Relaxed structures from a DFT study of N2H4 adsorbed on bare Si0.5Ge0.5(100), with buckled dimers (p(2×2))

They can include metastable forms and reference structures, such as a clean host or a free molecule. Learned potentials proposed many of the starting structures, and made any amorphous part.

A slab (28 Ge, 20 H, 2 N and 28 Si atoms), relaxed in r2SCAN+rVV10 with the first 32 atoms held:
78
Lattice="11.0667 0 0 0 11.0667 0 0 0 27" pbc="T T F"
H 3.598 0.842 5.015
H 9.121 0.841 5.006
H 4.704 1.916 5.021
H 10.257 1.954 5.036
H 0.807 3.582 5.037
H 6.372 3.599 5.017
H 1.93 4.685 5.029
H 7.483 4.721 5.046
H 9.133 6.326 5.044
H 3.584 6.371 5
H 4.724 7.489 5.036
H 10.237 7.505 5.044
H 0.831 9.102 5.049
H 6.342 9.119 5.042
H 1.928 10.234 5.017
H 7.467 10.225 5.018
Ge 2.767 0 5.959
Ge 8.3 0 5.959
Si 0 2.767 5.959
Ge 5.533 2.767 5.959
Ge 2.767 5.533 5.959
Si 8.3 5.533 5.959
Si 0 8.3 5.959
Si 5.533 8.3 5.959
Si 1.383 1.383 7.343
Ge 6.917 1.383 7.343
Si 4.15 4.15 7.343
Ge 9.683 4.15 7.343
Si 1.383 6.917 7.343
Si 6.917 6.917 7.343
Ge 4.15 9.683 7.343
Ge 9.683 9.683 7.343
Si 2.712 2.828 8.673
Si 0.042 5.52 8.698
Ge 5.543 5.519 8.724
Ge 2.771 8.255 8.741
Si 8.244 8.322 8.688
Si 5.543 11.06 8.716
Ge 0.006 0.032 8.764
Ge 8.346 2.72 8.789
Ge 4.093 1.395 9.977
Ge 9.645 6.904 9.969
Si 1.408 9.671 10.046
Si 6.946 4.139 10.062
Si 1.356 4.151 10.138
Si 9.732 1.385 10.239
Ge 4.186 6.905 10.231
Ge 6.891 9.686 10.178
Si 2.756 11.055 11.343
Ge 5.523 2.775 11.404
Si 8.271 5.544 11.356
Ge 11.029 8.315 11.37
Si 0.048 2.771 11.573
Ge 2.721 5.511 11.631
Si 5.533 8.317 11.649
Ge 8.348 11.053 11.652
Si 1.506 1.331 12.807
Ge 9.614 4.205 12.867
Si 7.031 6.902 12.865
Si 9.703 9.525 12.94
Si 4.037 9.745 12.852
Ge 6.973 1.523 13.021
Ge 4.08 4.014 13.046
Ge 1.441 7.114 13.008
Si 4.843 0.709 13.638
Si 10.391 6.314 13.648
Si 6.205 4.86 13.674
Si 0.571 10.51 13.86
Ge 3.116 2.205 14.493
Ge 7.909 3.309 14.526
Ge 8.686 7.852 14.452
Ge 2.385 8.9 14.494
H 10.333 0.761 15.538
N 0.06 0.121 15.608
H 0.825 0.687 15.985
H 10.008 9.665 16.236
H 0.506 9.561 16.643
N 10.78 10.207 16.633

A slab (28 Ge, 20 H, 2 N and 28 Si atoms), relaxed in r2SCAN+rVV10 with the first 32 atoms held:
78
Lattice="11.0667 0 0 0 11.0667 0 0 0 27" pbc="T T F"
H 3.598 0.842 5.015
H 9.121 0.841 5.006
H 4.704 1.916 5.021
H 10.257 1.954 5.036
H 0.807 3.582 5.037
H 6.372 3.599 5.017
H 1.93 4.685 5.029
H 7.483 4.721 5.046
H 9.133 6.326 5.044
H 3.584 6.371 5
H 4.724 7.489 5.036
H 10.237 7.505 5.044
H 0.831 9.102 5.049
H 6.342 9.119 5.042
H 1.928 10.234 5.017
H 7.467 10.225 5.018
Ge 2.767 0 5.959
Ge 8.3 0 5.959
Si 0 2.767 5.959
Ge 5.533 2.767 5.959
Ge 2.767 5.533 5.959
Si 8.3 5.533 5.959
Si 0 8.3 5.959
Si 5.533 8.3 5.959
Si 1.383 1.383 7.343
Ge 6.917 1.383 7.343
Si 4.15 4.15 7.343
Ge 9.683 4.15 7.343
Si 1.383 6.917 7.343
Si 6.917 6.917 7.343
Ge 4.15 9.683 7.343
Ge 9.683 9.683 7.343
Si 2.711 2.826 8.671
Si 0.041 5.52 8.698
Ge 5.544 5.518 8.724
Ge 2.771 8.255 8.741
Si 8.244 8.322 8.687
Si 5.544 11.06 8.715
Ge 0.006 0.032 8.765
Ge 8.347 2.72 8.791
Ge 4.091 1.393 9.974
Ge 9.643 6.904 9.97
Si 1.407 9.669 10.048
Si 1.353 4.146 10.136
Si 6.945 4.138 10.065
Si 9.733 1.384 10.242
Ge 4.188 6.905 10.231
Ge 6.897 9.69 10.176
Si 2.758 11.053 11.342
Ge 5.517 2.773 11.401
Si 8.269 5.546 11.36
Ge 11.026 8.315 11.372
Si 0.049 2.767 11.58
Ge 2.718 5.507 11.621
Si 5.542 8.32 11.642
Ge 8.354 11.053 11.66
Si 1.51 1.323 12.815
Si 4.045 9.741 12.844
Ge 9.614 4.209 12.87
Si 7.042 6.922 12.867
Ge 6.97 1.529 13.021
Ge 4.074 4.015 13.038
Ge 1.443 7.105 12.998
Si 9.71 9.525 12.955
Si 4.843 0.705 13.637
Si 6.19 4.887 13.652
Si 10.392 6.319 13.651
Si 0.601 10.484 13.861
Ge 3.12 2.206 14.497
Ge 7.874 3.343 14.516
Ge 8.695 7.859 14.476
Ge 2.409 8.871 14.485
H 9.388 0.698 15.326
H 10.51 1.861 15.299
N 0.176 0.041 15.647
N 10.201 1.047 15.833
H 1.028 0.435 16.055
H 10.992 10.319 16.244

A slab (28 Ge, 20 H, 2 N and 28 Si atoms), relaxed in r2SCAN+rVV10 with the first 32 atoms held:
78
Lattice="11.0667 0 0 0 11.0667 0 0 0 27" pbc="T T F"
H 3.598 0.842 5.015
H 9.121 0.841 5.006
H 4.704 1.916 5.021
H 10.257 1.954 5.036
H 0.807 3.582 5.037
H 6.372 3.599 5.017
H 1.93 4.685 5.029
H 7.483 4.721 5.046
H 9.133 6.326 5.044
H 3.584 6.371 5
H 4.724 7.489 5.036
H 10.237 7.505 5.044
H 0.831 9.102 5.049
H 6.342 9.119 5.042
H 1.928 10.234 5.017
H 7.467 10.225 5.018
Ge 2.767 0 5.959
Ge 8.3 0 5.959
Si 0 2.767 5.959
Ge 5.533 2.767 5.959
Ge 2.767 5.533 5.959
Si 8.3 5.533 5.959
Si 0 8.3 5.959
Si 5.533 8.3 5.959
Si 1.383 1.383 7.343
Ge 6.917 1.383 7.343
Si 4.15 4.15 7.343
Ge 9.683 4.15 7.343
Si 1.383 6.917 7.343
Si 6.917 6.917 7.343
Ge 4.15 9.683 7.343
Ge 9.683 9.683 7.343
Si 2.711 2.826 8.672
Si 0.044 5.524 8.703
Ge 5.544 5.523 8.72
Ge 2.77 8.255 8.739
Si 8.244 8.322 8.69
Si 5.54 11.062 8.719
Ge 0.001 0.033 8.761
Ge 8.347 2.718 8.788
Ge 4.112 1.422 9.984
Ge 9.656 6.923 9.98
Si 1.427 9.697 10.039
Si 1.347 4.138 10.138
Si 6.961 4.157 10.05
Si 9.722 1.372 10.242
Ge 4.179 6.897 10.228
Ge 6.887 9.679 10.179
Si 2.78 11.06 11.341
Ge 5.575 2.783 11.393
Si 8.293 5.547 11.357
Ge 0.015 8.326 11.385
Si 0.038 2.749 11.577
Ge 2.738 5.472 11.621
Si 5.53 8.302 11.645
Ge 8.332 11.047 11.663
Si 1.492 1.318 12.832
Si 4.024 9.734 12.827
Ge 9.585 4.151 12.883
Si 7.017 6.87 12.853
Ge 6.905 1.502 12.995
Ge 4.071 3.956 13.031
Ge 1.432 7.044 13.008
Si 9.65 9.499 12.978
Si 6.184 4.818 13.635
Si 0.654 10.348 13.6
Si 10.38 6.243 13.67
Si 4.888 0.565 13.902
Ge 3.097 2.188 14.512
Ge 7.859 3.271 14.527
Ge 8.682 7.789 14.462
Ge 2.384 8.85 14.463
H 6.028 9.173 15.348
H 7.151 10.332 15.387
N 5.294 10.994 15.689
N 6.331 9.986 15.886
H 4.435 10.598 16.081
H 5.534 0.711 16.296

The free adsorbate (4 H and 2 N atoms), relaxed in r2SCAN+rVV10:
6
pbc="F F F"
N 0.204 0.481 -0.525
N -0.149 -0.485 0.54
H -0.61 1.088 -0.586
H 0.896 1.082 -0.085
H 0.599 -1.173 0.497
H -0.941 -0.994 0.158
